Relaxed structures: I-42d SiO2(101) on P-3m1 CaMg2Bi2(10-11)

4 cells of SiO2(101) on 2 of CaMg2Bi2(10-11), with [010] along [1-210]; the film is strained by −1.2% and −3.1% in the plane and −0.1% along its normal. The learned potential PET-MAD placed the film on the substrate, for up to three pairs of terminations. DFT then relaxed up to 6 Å on each side of the interface, with the rest of the substrate held and the rest of the film rigid, and the same atoms of each slab alone.

The interface (28 Bi, 14 Ca, 28 Mg, 80 O and 40 Si atoms), relaxed in r2SCAN+rVV10:
190
Lattice="4.7341 0 0 0 17.3598 0 0 0 57.6" pbc="T T F"
Mg 4.728 2.019 6.646
Mg 2.361 10.699 6.646
Bi 2.361 3.544 6.949
Bi 4.728 12.224 6.949
Ca 4.73 5.809 7.509
Ca 2.363 14.489 7.509
Bi 2.362 8.034 7.584
Bi 4.729 16.714 7.584
Mg 2.362 0.822 8.457
Mg 4.729 9.502 8.457
Mg 2.368 3.849 9.875
Mg 0.001 12.529 9.875
Bi 4.733 5.39 10.689
Bi 2.366 14.07 10.689
Ca 2.368 7.703 10.932
Ca 0.001 16.383 10.932
Bi 2.367 1.271 11.341
Bi 0 9.951 11.341
Mg 0 2.792 12.077
Mg 2.367 11.472 12.077
Mg 0 5.819 13.556
Mg 2.367 14.499 13.556
Bi 2.367 7.34 14.291
Bi 0 16.02 14.291
Ca 2.367 0.934 14.623
Ca 0 9.614 14.623
Bi 0 3.208 14.955
Bi 2.367 11.888 14.955
Mg 2.367 4.729 15.69
Mg 0 13.409 15.69
Mg 2.367 7.755 17.169
Mg 0 16.435 17.169
Bi 2.367 0.596 17.905
Bi 0 9.276 17.905
Ca 0 2.87 18.237
Ca 2.367 11.55 18.237
Bi 2.367 5.144 18.569
Bi 0 13.824 18.569
Mg 0 6.665 19.304
Mg 2.367 15.345 19.304
Mg 2.367 1.012 20.783
Mg 0 9.692 20.783
Bi 0 2.533 21.519
Bi 2.367 11.213 21.519
Ca 2.367 4.807 21.85
Ca 0 13.487 21.85
Bi 0 7.081 22.182
Bi 2.367 15.761 22.182
Mg 2.367 8.602 22.918
Mg 0 17.282 22.918
Mg 0 2.949 24.397
Mg 2.367 11.628 24.397
Bi 2.367 4.469 25.132
Bi 0 13.149 25.132
Ca 4.662 6.716 25.319
Ca 2.392 15.468 25.307
Bi 0.007 0.255 25.829
Bi 2.289 8.912 25.811
Mg 4.655 10.508 26.393
Mg 2.376 1.915 26.722
Mg 0.283 13.636 28.046
Mg 1.841 5.128 28.091
Bi 0.079 2.916 28.64
Bi 4.344 11.146 29.058
Ca 1.807 8.869 29.212
Bi 2.862 15.116 29.337
Bi 3.992 6.606 29.426
Ca 0.489 17.331 29.618
Mg 2.457 2.915 30.369
Mg 2.038 11.787 30.419
O 1.802 1.188 31.047
O 1.8 9.959 31.148
Si 3.511 5.654 31.884
Si 3.246 14.323 31.879
O 2.436 4.314 32.073
O 2.218 13.001 32.124
O 4.456 0.2 32.269
O 4.351 8.892 32.302
Si 1.036 1.18 32.445
Si 0.935 9.813 32.471
O 4.599 13.864 32.693
O 0.059 5.229 32.814
O 2.788 6.836 32.765
O 2.737 15.588 32.797
O 0.527 2.657 32.864
O 0.399 11.283 32.956
Si 1.165 4.122 33.141
Si 0.951 12.771 33.169
Si 3.256 8.29 33.325
Si 3.322 17.002 33.322
O 2.063 0.632 33.57
O 1.937 9.191 33.594
O 1.634 4.165 34.69
O 1.508 12.912 34.677
O 4.013 8.254 34.753
O 4.057 16.954 34.754
Si 1.069 3.984 36.208
Si 3.422 8.293 36.244
Si 1.055 12.662 36.22
Si 3.427 16.979 36.244
O 4.625 2.876 36.251
O 2.251 7.194 36.276
O 4.622 11.551 36.257
O 2.249 15.885 36.265
O 2.84 1.039 36.748
O 0.473 5.379 36.748
O 2.84 9.719 36.748
O 0.473 14.059 36.748
O 2.251 3.548 37.229
O 4.618 7.888 37.229
O 2.251 12.228 37.229
O 4.618 16.568 37.229
Si 3.427 2.451 37.263
Si 1.06 6.791 37.263
Si 3.427 11.13 37.263
Si 1.06 15.471 37.263
O 3.992 2.384 38.774
O 1.625 6.723 38.774
O 3.992 11.063 38.774
O 1.625 15.403 38.774
O 2.251 1.218 40.32
Si 3.428 2.314 40.285
O 4.618 5.558 40.32
Si 1.061 6.654 40.285
O 2.251 9.898 40.32
Si 3.428 10.994 40.285
O 4.618 14.238 40.32
Si 1.061 15.334 40.285
O 2.84 3.725 40.803
O 0.473 8.065 40.803
O 2.84 12.405 40.803
O 0.473 16.745 40.803
Si 1.06 0.797 41.319
O 4.618 1.894 41.285
Si 3.427 5.137 41.319
O 2.251 6.234 41.285
Si 1.06 9.477 41.319
O 4.618 10.574 41.285
Si 3.427 13.817 41.319
O 2.251 14.914 41.285
O 1.625 0.73 42.83
O 3.992 5.07 42.83
O 1.625 9.41 42.83
O 3.992 13.75 42.83
Si 1.061 0.66 44.34
Si 3.428 5 44.34
Si 1.061 9.34 44.34
Si 3.428 13.68 44.34
O 2.251 3.904 44.376
O 4.618 8.244 44.376
O 2.251 12.584 44.376
O 4.618 16.924 44.376
O 0.473 2.071 44.859
O 2.84 6.411 44.859
O 0.473 10.751 44.859
O 2.84 15.091 44.859
O 2.251 0.241 45.34
O 4.618 4.58 45.34
O 2.251 8.92 45.34
O 4.618 13.26 45.34
Si 1.06 3.483 45.375
Si 3.427 7.823 45.375
Si 1.06 12.163 45.375
Si 3.427 16.503 45.375
O 1.598 3.416 46.894
O 3.976 7.7 46.911
O 1.598 12.096 46.894
O 3.976 16.38 46.911
O 4.512 2.211 48.387
Si 1.021 3.199 48.394
O 2.175 6.604 48.409
Si 3.281 7.828 48.37
O 4.512 10.891 48.387
Si 1.021 11.879 48.394
O 2.175 15.284 48.409
Si 3.281 16.508 48.37
O 2.641 0.506 48.797
O 0.349 4.691 48.846
O 2.641 9.186 48.797
O 0.349 13.371 48.846
Si 0.747 6.185 48.862
Si 0.747 14.865 48.862
O 2.219 2.97 49.412
O 4.462 7.259 49.375
O 2.219 11.65 49.412
O 4.462 15.939 49.375
Si 3.393 1.82 49.574
Si 3.393 10.5 49.574
O 3.989 1.499 50.95
O 3.989 10.179 50.95

The strained slab of I-42d SiO2(101) alone (80 O and 40 Si atoms), relaxed in r2SCAN+rVV10:
120
Lattice="4.7341 0 0 0 17.3598 0 0 0 33.6" pbc="T T F"
O 1.653 1.157 6.75
O 1.653 9.835 6.749
Si 0.929 0.911 8.064
Si 0.93 9.591 8.063
O 4.439 8.491 8.212
O 4.439 17.17 8.212
O 2.1 4.114 8.254
O 2.103 12.793 8.255
Si 3.097 5.251 8.657
O 2.626 6.718 8.732
Si 3.099 13.93 8.656
O 2.626 15.397 8.732
O 0.186 2.258 8.808
O 0.187 10.938 8.807
O 4.538 4.866 9.104
O 4.541 13.547 9.102
Si 0.867 3.6 9.214
Si 3.244 8.224 9.212
Si 0.869 12.28 9.213
Si 3.244 16.903 9.212
O 1.971 0.486 9.337
O 1.971 9.167 9.337
O 1.48 3.712 10.71
O 3.85 7.965 10.707
O 1.481 12.392 10.71
O 3.85 16.645 10.707
O 4.481 2.476 12.246
Si 0.925 3.568 12.232
Si 3.294 7.906 12.21
O 4.481 11.156 12.246
Si 0.925 12.248 12.232
Si 3.294 16.586 12.21
O 2.129 6.787 12.259
O 2.129 15.467 12.259
O 2.707 0.636 12.738
O 0.34 4.976 12.738
O 2.707 9.316 12.738
O 0.34 13.656 12.738
O 2.118 3.146 13.22
O 4.485 7.486 13.22
O 2.118 11.826 13.22
O 4.485 16.166 13.22
Si 3.294 2.049 13.254
Si 0.927 6.388 13.254
Si 3.294 10.728 13.254
Si 0.927 15.068 13.254
O 3.859 1.981 14.765
O 1.492 6.321 14.765
O 3.859 10.661 14.765
O 1.492 15.001 14.765
O 2.118 0.816 16.311
Si 3.295 1.912 16.276
O 4.485 5.155 16.311
Si 0.928 6.252 16.276
O 2.118 9.495 16.311
Si 3.295 10.592 16.276
O 4.485 13.835 16.311
Si 0.928 14.932 16.276
O 2.707 3.323 16.794
O 0.34 7.663 16.794
O 2.707 12.003 16.794
O 0.34 16.343 16.794
Si 0.927 0.395 17.31
O 4.485 1.492 17.276
Si 3.294 4.735 17.31
O 2.118 5.832 17.276
Si 0.927 9.075 17.31
O 4.485 10.172 17.276
Si 3.294 13.415 17.31
O 2.118 14.512 17.276
O 1.492 0.328 18.821
O 3.859 4.668 18.821
O 1.492 9.008 18.821
O 3.859 13.348 18.821
Si 0.928 0.258 20.331
Si 3.295 4.598 20.331
Si 0.928 8.938 20.331
Si 3.295 13.278 20.331
O 2.118 3.502 20.366
O 4.485 7.842 20.366
O 2.118 12.182 20.366
O 4.485 16.521 20.366
O 0.34 1.669 20.85
O 2.707 6.009 20.85
O 0.34 10.349 20.85
O 2.707 14.689 20.85
O 4.485 4.178 21.331
O 2.118 8.518 21.331
O 4.485 12.858 21.331
O 2.118 17.198 21.331
Si 0.927 3.081 21.366
Si 3.294 7.421 21.366
Si 0.927 11.761 21.366
Si 3.294 16.101 21.366
O 1.465 3.014 22.885
O 3.844 7.298 22.901
O 1.465 11.694 22.885
O 3.844 15.978 22.901
O 4.379 1.809 24.378
Si 0.888 2.797 24.385
O 2.042 6.202 24.4
Si 3.148 7.426 24.36
O 4.379 10.489 24.378
Si 0.888 11.477 24.385
O 2.042 14.881 24.4
Si 3.148 16.106 24.36
O 2.508 0.104 24.788
O 0.216 4.289 24.836
O 2.508 8.784 24.788
O 0.216 12.969 24.836
Si 0.614 5.783 24.853
Si 0.614 14.463 24.853
O 2.086 2.568 25.403
O 4.329 6.857 25.366
O 2.086 11.248 25.403
O 4.329 15.537 25.366
Si 3.259 1.418 25.565
Si 3.259 10.098 25.565
O 3.856 1.097 26.94
O 3.856 9.777 26.94

The interface (28 Bi, 14 Ca, 28 Mg, 80 O and 40 Si atoms), relaxed in r2SCAN+rVV10:
190
Lattice="4.7341 0 0 0 17.3598 0 0 0 60.48" pbc="T T F"
Mg 4.728 2.019 7.344
Mg 2.361 10.699 7.344
Bi 2.361 3.544 7.647
Bi 4.728 12.224 7.647
Ca 4.73 5.809 8.207
Ca 2.363 14.489 8.207
Bi 2.362 8.034 8.282
Bi 4.729 16.714 8.282
Mg 2.362 0.822 9.155
Mg 4.729 9.502 9.155
Mg 2.368 3.849 10.573
Mg 0.001 12.529 10.573
Bi 4.733 5.39 11.387
Bi 2.366 14.07 11.387
Ca 2.368 7.703 11.63
Ca 0.001 16.383 11.63
Bi 2.367 1.271 12.039
Bi 0 9.951 12.039
Mg 0 2.792 12.775
Mg 2.367 11.472 12.775
Mg 0 5.819 14.254
Mg 2.367 14.499 14.254
Bi 2.367 7.34 14.989
Bi 0 16.02 14.989
Ca 2.367 0.934 15.321
Ca 0 9.614 15.321
Bi 0 3.208 15.653
Bi 2.367 11.888 15.653
Mg 2.367 4.729 16.388
Mg 0 13.409 16.388
Mg 2.367 7.755 17.867
Mg 0 16.435 17.867
Bi 2.367 0.596 18.603
Bi 0 9.276 18.603
Ca 0 2.87 18.935
Ca 2.367 11.55 18.935
Bi 2.367 5.144 19.267
Bi 0 13.824 19.267
Mg 0 6.665 20.002
Mg 2.367 15.345 20.002
Mg 2.367 1.012 21.481
Mg 0 9.692 21.481
Bi 0 2.533 22.217
Bi 2.367 11.213 22.217
Ca 2.367 4.807 22.548
Ca 0 13.487 22.548
Bi 0 7.081 22.88
Bi 2.367 15.761 22.88
Mg 2.367 8.602 23.616
Mg 0 17.282 23.616
Mg 0 2.949 25.095
Mg 2.367 11.628 25.095
Bi 2.367 4.469 25.83
Bi 0 13.149 25.83
Ca 2.368 15.412 26.01
Ca 0.016 6.76 26.114
Bi 0.001 0.344 26.553
Bi 2.371 9.017 26.593
Mg 2.367 1.798 26.986
Mg 4.733 10.519 27.053
Mg 2.52 4.974 28.655
Mg 0.038 13.734 28.887
Bi 2.426 15.407 29.035
Bi 0.132 6.473 29.304
Mg 0.253 3.947 30.66
Bi 2.678 2.25 30.79
Ca 0.534 16.92 31.034
Bi 4.236 11.28 31.206
Ca 2.405 7.399 31.542
Mg 2.857 14.544 31.585
O 4.569 15.017 32.043
O 0.303 7.121 32.477
O 0.724 4.426 32.748
Si 1.874 11.918 32.698
O 1.969 16.098 32.696
Si 2.289 3.834 32.895
O 3.084 5.326 32.933
O 1.788 13.563 33.061
Si 4.652 5.802 33.244
Si 0.922 15.003 33.201
O 2.193 11.228 34.164
O 2.425 3.034 34.314
O 0.259 15.154 34.647
O 0.088 6.008 34.83
Si 2.071 2.537 35.825
Si 2.136 11.08 35.765
O 1.062 1.277 35.949
O 2.815 14.572 35.964
Si 4.21 15.366 36.019
O 2.589 6.02 36.061
Si 4.081 6.607 36.134
O 1.236 9.794 36.128
O 3.95 8.2 36.256
O 3.891 16.911 36.337
O 3.58 10.801 36.445
O 1.474 12.393 36.438
O 3.42 2.138 36.614
O 1.311 3.755 36.559
Si 4.492 0.949 36.862
Si 4.556 9.575 36.851
Si 1.79 13.872 36.99
Si 1.63 5.236 37.084
O 0.432 14.733 37.163
O 0.258 6.048 37.352
O 0.091 0.81 38.454
O 2.458 5.15 38.454
O 0.091 9.49 38.454
O 2.458 13.83 38.454
Si 4.261 0.741 39.964
O 0.717 3.984 39.999
Si 1.894 5.081 39.964
O 3.084 8.324 39.999
Si 4.261 9.421 39.964
O 0.717 12.664 39.999
Si 1.894 13.761 39.964
O 3.084 17.004 39.999
O 3.674 2.151 40.483
O 1.307 6.491 40.483
O 3.674 10.831 40.483
O 1.307 15.171 40.483
O 0.717 0.321 40.964
Si 4.261 3.563 40.999
O 3.084 4.661 40.964
Si 1.893 7.903 40.999
O 0.717 9.001 40.964
Si 4.261 12.243 40.999
O 3.084 13.341 40.964
Si 1.893 16.583 40.999
O 0.091 3.496 42.51
O 2.458 7.836 42.51
O 0.091 12.176 42.51
O 2.458 16.516 42.51
Si 4.261 3.427 44.02
Si 1.894 7.767 44.02
Si 4.261 12.107 44.02
Si 1.894 16.447 44.02
O 3.084 2.33 44.055
O 0.717 6.67 44.055
O 3.084 11.01 44.055
O 0.717 15.35 44.055
O 1.307 0.498 44.538
O 3.674 4.838 44.538
O 1.307 9.178 44.538
O 3.674 13.518 44.538
O 0.717 3.007 45.02
O 3.084 7.347 45.02
O 0.717 11.687 45.02
O 3.084 16.027 45.02
Si 1.893 1.91 45.054
Si 4.261 6.25 45.054
Si 1.893 10.589 45.054
Si 4.261 14.93 45.054
O 2.458 1.843 46.565
O 0.091 6.183 46.565
O 2.458 10.523 46.565
O 0.091 14.862 46.565
O 0.559 0.921 48
Si 1.802 1.927 48.04
Si 4.071 6.282 47.983
O 0.559 9.601 48
Si 1.802 10.607 48.04
Si 4.071 14.962 47.983
O 2.897 5.221 48.179
O 3.482 7.747 48.231
O 2.897 13.901 48.179
O 3.482 16.427 48.231
O 1.157 3.38 48.406
O 1.157 12.06 48.406
Si 4.124 0.373 48.948
Si 4.124 9.053 48.948
O 2.951 1.471 49.099
O 2.951 10.151 49.099
Si 1.711 4.7 49.158
O 0.511 5.976 49.193
Si 1.711 13.38 49.158
O 0.511 14.657 49.193
O 0.128 8.484 50.289
O 0.128 17.164 50.289
O 2.041 4.385 50.664
O 2.041 13.065 50.664
Si 0.069 6.946 50.784
Si 0.069 15.626 50.784
O 3.282 6.56 50.897
O 3.282 15.24 50.897
Si 2.405 5.501 51.888
O 1.033 6.447 51.894
Si 2.405 14.181 51.888
O 1.033 15.127 51.894
O 3.057 5.02 53.176
O 3.057 13.7 53.176

The strained slab of I-42d SiO2(101) alone (80 O and 40 Si atoms), relaxed in r2SCAN+rVV10:
120
Lattice="4.7341 0 0 0 17.3598 0 0 0 34.56" pbc="T T F"
O 0.846 6.327 6.693
O 0.845 15.007 6.695
O 3.492 4.833 7.903
Si 0.105 5.839 7.91
O 3.488 13.516 7.903
Si 0.103 14.519 7.911
Si 2.471 4.353 8.967
O 0.974 4.817 8.985
Si 2.468 13.034 8.967
O 0.97 13.494 8.985
O 4.39 6.932 9.13
O 4.389 15.613 9.131
O 2.517 2.822 9.499
O 2.517 11.503 9.499
O 2.957 5.325 10.638
Si 4.124 6.615 10.641
O 2.954 14.006 10.638
Si 4.122 15.295 10.642
O 0.594 1.173 10.688
O 0.595 9.852 10.688
Si 1.777 2.266 10.836
Si 1.777 10.946 10.836
O 3.57 7.921 11.412
O 3.569 16.601 11.413
O 1.154 3.57 11.588
O 0.599 6.128 11.615
O 1.154 12.248 11.589
O 0.596 14.807 11.617
Si 4.188 0.706 11.753
O 2.937 1.707 11.795
Si 1.753 5.039 11.794
Si 4.189 9.385 11.752
O 2.938 10.387 11.794
Si 1.751 13.719 11.795
O 0.12 0.795 13.229
O 2.487 5.135 13.229
O 0.12 9.475 13.229
O 2.487 13.815 13.229
Si 4.29 0.725 14.739
Si 1.923 5.065 14.739
Si 4.29 9.405 14.739
Si 1.923 13.745 14.739
O 0.746 3.969 14.774
O 3.113 8.309 14.774
O 0.746 12.649 14.774
O 3.113 16.988 14.774
O 3.703 2.136 15.257
O 1.335 6.476 15.257
O 3.703 10.816 15.257
O 1.335 15.156 15.257
O 0.746 0.305 15.739
O 3.113 4.645 15.739
O 0.746 8.985 15.739
O 3.113 13.325 15.739
Si 4.29 3.548 15.773
Si 1.922 7.888 15.773
Si 4.29 12.228 15.773
Si 1.922 16.568 15.773
O 0.12 3.481 17.284
O 2.487 7.821 17.284
O 0.12 12.161 17.284
O 2.487 16.501 17.284
O 3.113 2.315 18.83
Si 4.29 3.411 18.795
O 0.746 6.655 18.83
Si 1.923 7.751 18.795
O 3.113 10.995 18.83
Si 4.29 12.091 18.795
O 0.746 15.335 18.83
Si 1.923 16.431 18.795
O 1.335 0.482 19.313
O 3.703 4.822 19.313
O 1.335 9.162 19.313
O 3.703 13.502 19.313
Si 1.922 1.894 19.829
O 0.746 2.992 19.795
Si 4.29 6.234 19.829
O 3.113 7.332 19.795
Si 1.922 10.574 19.829
O 0.746 11.671 19.795
Si 4.29 14.914 19.829
O 3.113 16.011 19.795
O 2.487 1.827 21.34
O 0.12 6.167 21.34
O 2.487 10.507 21.34
O 0.12 14.847 21.34
O 0.588 0.905 22.774
Si 1.831 1.912 22.815
Si 4.1 6.266 22.758
O 0.588 9.585 22.774
Si 1.831 10.592 22.815
Si 4.1 14.946 22.758
O 2.926 5.206 22.953
O 3.511 7.731 23.006
O 2.926 13.886 22.953
O 3.511 16.411 23.006
O 1.186 3.364 23.181
O 1.186 12.044 23.181
Si 4.153 0.358 23.723
Si 4.153 9.038 23.723
O 2.98 1.456 23.874
Si 1.74 4.684 23.933
O 2.98 10.135 23.874
Si 1.74 13.364 23.933
O 0.539 5.961 23.968
O 0.539 14.641 23.968
O 0.157 8.469 25.063
O 0.157 17.149 25.063
O 2.07 4.369 25.439
O 2.07 13.049 25.439
Si 0.098 6.931 25.559
Si 0.098 15.611 25.559
O 3.311 6.544 25.672
O 3.311 15.224 25.672
Si 2.434 5.486 26.663
O 1.062 6.432 26.669
Si 2.434 14.165 26.663
O 1.062 15.112 26.669
O 3.086 5.004 27.951
O 3.086 13.684 27.951
